Relaxed surfaces of Ca2ZnP2 (Cmc21)

Miller indices refer to the conventional cell with roughly a = 4.0 Å, b = 15.7 Å, c = 6.8 Å. A slab's termination, or an adsorbate's site, needn't be the most stable one. Unless it was free, the lattice is the bulk crystal's, which may come from another functional.

A (130) slab (16 Ca, 16 P and 8 Zn atoms), relaxed in r2SCAN:
40
Lattice="6.9957 0 0 0 9.8453 0 0 0 27.1574" pbc="T T F"
Ca 3.617 7.805 7.566
P 4.842 5.439 8.149
Zn 2.493 5.038 8.251
Ca 4.587 2.52 8.578
P 1.757 2.876 8.721
P 5.24 9.611 8.779
P 1.436 7.05 9.204
Ca 0.999 0.186 9.308
Zn 5.986 7.427 9.438
Ca 6.962 4.649 10.026
Ca 3.548 5.487 10.835
Zn 2.395 2.655 11.053
P 4.92 3.024 11.403
Ca 4.634 9.842 11.59
P 1.828 0.474 11.986
P 5.428 7.104 11.978
Ca 1.18 7.527 12.361
P 1.429 4.541 12.56
Zn 5.96 4.943 12.878
Ca 6.969 2.131 13.275
Ca 3.471 2.898 13.883
Zn 2.462 0.086 14.279
P 4.927 0.489 14.597
Ca 4.678 7.348 14.796
P 5.326 4.556 15.171
P 1.931 7.772 15.179
Ca 1.136 5.033 15.568
P 1.422 2.006 15.754
Zn 5.893 2.375 16.105
Ca 0.05 9.388 16.322
Ca 3.465 0.381 17.132
Zn 2.489 7.448 17.72
Ca 4.497 4.844 17.849
P 4.933 7.825 17.953
P 5.254 2.154 18.436
P 1.743 5.264 18.379
Ca 1.09 2.51 18.579
Zn 5.991 9.837 18.907
P 1.344 9.437 19.009
Ca 0.119 7.071 19.592

A (001) slab (8 Ca, 8 P and 4 Zn atoms), relaxed in r2SCAN with the first 8 atoms held:
20
Lattice="4.0629 0 0 -2.0314 7.7324 0 0 0 27.95" pbc="T T F"
Ca 0 3.156 12.173
P 2.031 0.96 12.446
P 2.031 5.109 12.849
Zn 0 6.272 13.444
Ca 0 0.506 14.506
Ca 2.031 4.576 15.671
P 0 6.773 15.944
P 0 2.623 16.347
Ca 0 0.419 7.561
P 0 6.78 8.892
Ca 2.031 4.588 9.04
P 0 2.582 9.295
Zn 2.031 1.427 10.002
Ca 2.031 7.258 11.079
Zn 2.031 1.543 17.031
Ca 2.031 7.299 17.962
P 2.031 0.921 19.393
Ca 0 3.048 19.383
P 2.031 5.084 19.693
Zn 0 6.265 19.934

A (021) slab (12 Ca, 12 P and 6 Zn atoms), relaxed in r2SCAN with the first 10 atoms held:
30
Lattice="4.0629 0 0 -2.0314 10.4273 0 0 0 28.8061" pbc="T T F"
P 0 3.171 12.698
Ca 0 0.366 12.753
Zn 0 8.623 13.284
P 2.031 7.361 13.624
Zn 2.031 2.708 13.919
Ca 0 5.459 14.433
P 2.031 0.244 14.802
Ca 0 1.962 16.025
P 2.031 4.014 16.108
Ca 2.031 8.859 16.074
P 2.031 8.645 7.523
Ca 2.031 5.911 7.723
P 2.031 2.698 8.324
Zn 0 8.418 8.585
Zn 0 3.727 8.673
Ca 0 0.597 9.001
P 0 5.875 9.693
Ca 2.031 7.757 10.756
Ca 2.031 4.148 10.978
P 0 9.77 10.956
P 0 7.815 17.868
Ca 0 5.051 17.961
Zn 2.031 2.835 18.41
P 0 1.576 18.795
Zn 2.031 7.759 19.112
Ca 0 10.088 19.739
P 2.031 4.8 20.208
Ca 0 3.126 20.989
Ca 0 6.877 21.221
P 2.031 8.755 21.247

A (011) slab (16 Ca, 16 P and 8 Zn atoms), relaxed in r2SCAN with the first 15 atoms held:
40
Lattice="4.0629 0 0 0 16.9735 0 0 0 27.3714" pbc="T T F"
Ca 0 15.065 11.333
P 2.031 10.188 11.722
P 2.031 0.02 12.04
Zn 0 9.374 12.743
P 0 6.758 12.831
Ca 2.031 4.644 13.488
P 0 13.895 13.884
Zn 2.031 15.2 13.946
Ca 0 0.455 14.103
Ca 2.031 11.837 14.073
Ca 2.031 8.02 14.52
P 0 3.143 14.908
P 0 9.948 15.227
Zn 2.031 2.329 15.93
P 2.031 16.686 16.018
P 0 11.054 7.442
Ca 2.031 9.019 7.857
Ca 0 14.523 7.855
Zn 2.031 12.05 8.019
Ca 2.031 5.159 8.222
P 0 0.207 8.487
P 0 6.991 8.693
Zn 2.031 16.638 9.511
P 2.031 13.744 9.631
Ca 0 11.694 10.429
P 2.031 4.008 10.661
Ca 0 1.835 10.844
Zn 0 5.254 10.838
Ca 2.031 7.466 10.952
Ca 0 14.578 16.663
P 2.031 6.844 17.088
Zn 0 8.144 17.117
Ca 2.031 10.4 17.268
Ca 0 4.616 17.364
Ca 0 1.071 17.844
P 2.031 13.088 18.109
P 2.031 2.873 18.303
Zn 0 12.111 18.774
P 0 9.663 19.159
Ca 2.031 7.944 19.638
